Relaxed crystal structures

InHfS3Cl (Pmma), relaxed in r2SCAN+rVV10:
{"group": "Pmma", "cell": {"a": 10.218, "b": 3.688, "c": 7.437}, "sites": [["Hf", "2a", 0, 0, 0], ["In", "2f", 0.25, 0.5, 0.2681], ["Cl", "2e", 0.25, 0, 0.5023], ["S", "2e", 0.25, 0, 0.0023], ["S", "4j", 0.0007, 0.5, 0.2372]]}

ScInS2Cl2 (Pmm2), relaxed in r2SCAN+rVV10:
{"group": "Pmm2", "cell": {"a": 3.702, "b": 5.17, "c": 7.365}, "sites": [["In", "1b", 0, 0.5, 0.143], ["Sc", "1c", 0.5, 0, 0.8533], ["S", "1a", 0, 0, 0.0985], ["S", "1d", 0.5, 0.5, 0.8939], ["Cl", "1d", 0.5, 0.5, 0.3816], ["Cl", "1a", 0, 0, 0.625]]}

In2ZrS4Br2 (C2/m), relaxed in r2SCAN+rVV10:
{"group": "C2/m", "cell": {"a": 16.197, "b": 3.742, "c": 7.734, "beta": 104.36}, "sites": [["Zr", "2a", 0, 0, 0], ["In", "4i", 0.6569, 0, 0.825], ["S", "4i", 0.1662, 0, 0.0608], ["S", "4i", 0.4934, 0, 0.7684], ["Br", "4i", 0.1669, 0, 0.5829]]}

In2Zr3S8Br2 (C2/m), relaxed in r2SCAN+rVV10:
{"group": "C2/m", "cell": {"a": 28.193, "b": 3.72, "c": 7.75, "beta": 115.16}, "sites": [["Zr", "2a", 0, 0, 0], ["Zr", "4i", 0.5939, 0, 0.8799], ["In", "4i", 0.1948, 0, 0.7879], ["S", "4i", 0.0993, 0, 0.1194], ["S", "4i", 0.4957, 0, 0.7638], ["S", "4i", 0.6983, 0, 0.0243], ["S", "4i", 0.093, 0, 0.6531], ["Br", "4i", 0.698, 0, 0.5434]]}

ScInS2Cl2 (P2/c), relaxed in r2SCAN:
{"group": "P2/c", "cell": {"a": 6.368, "b": 7.728, "c": 6.376, "beta": 108.71}, "sites": [["In", "2e", 0, 0.1312, 0.25], ["Sc", "2f", 0.5, 0.854, 0.25], ["S", "4g", 0.7425, 0.0968, 0.4968], ["Cl", "4g", 0.2501, 0.3625, 0.4997]]}

ScInS2Cl2 (Pmmn), relaxed in r2SCAN:
{"group": "Pmmn", "origin": 2, "cell": {"a": 3.71, "b": 5.186, "c": 15.376}, "sites": [["In", "2b", 0.25, 0.75, 0.0698], ["S", "2a", 0.25, 0.25, 0.0487], ["Cl", "2a", 0.25, 0.25, 0.8153], ["Sc", "2b", 0.25, 0.75, 0.5669], ["S", "2a", 0.25, 0.25, 0.5491], ["Cl", "2a", 0.25, 0.25, 0.323]]}

InZrS3Cl (P21/m), relaxed in r2SCAN:
{"group": "P2_1/m", "cell": {"a": 11.061, "b": 3.71, "c": 7.762, "beta": 109.34}, "sites": [["Zr", "2e", 0.1122, 0.25, 0.9168], ["In", "2e", 0.6282, 0.25, 0.1947], ["S", "2e", 0.8747, 0.25, 0.8419], ["S", "2e", 0.3706, 0.25, 0.037], ["S", "2e", 0.8789, 0.25, 0.3024], ["Cl", "2e", 0.3823, 0.25, 0.5825]]}

InSCl (Pmmn), relaxed in r2SCAN:
{"group": "Pmmn", "origin": 2, "cell": {"a": 3.724, "b": 5.309, "c": 7.618}, "sites": [["In", "2b", 0.25, 0.75, 0.1354], ["S", "2a", 0.25, 0.25, 0.1], ["Cl", "2a", 0.25, 0.25, 0.6327]]}

InZrS3Cl (P21/m), relaxed in r2SCAN+rVV10:
{"group": "P2_1/m", "cell": {"a": 11.033, "b": 3.696, "c": 7.391, "beta": 109.36}, "sites": [["Zr", "2e", 0.1134, 0.25, 0.9155], ["In", "2e", 0.6281, 0.25, 0.2022], ["S", "2e", 0.8747, 0.25, 0.8318], ["S", "2e", 0.3714, 0.25, 0.0426], ["S", "2e", 0.8781, 0.25, 0.3151], ["Cl", "2e", 0.3802, 0.25, 0.5627]]}
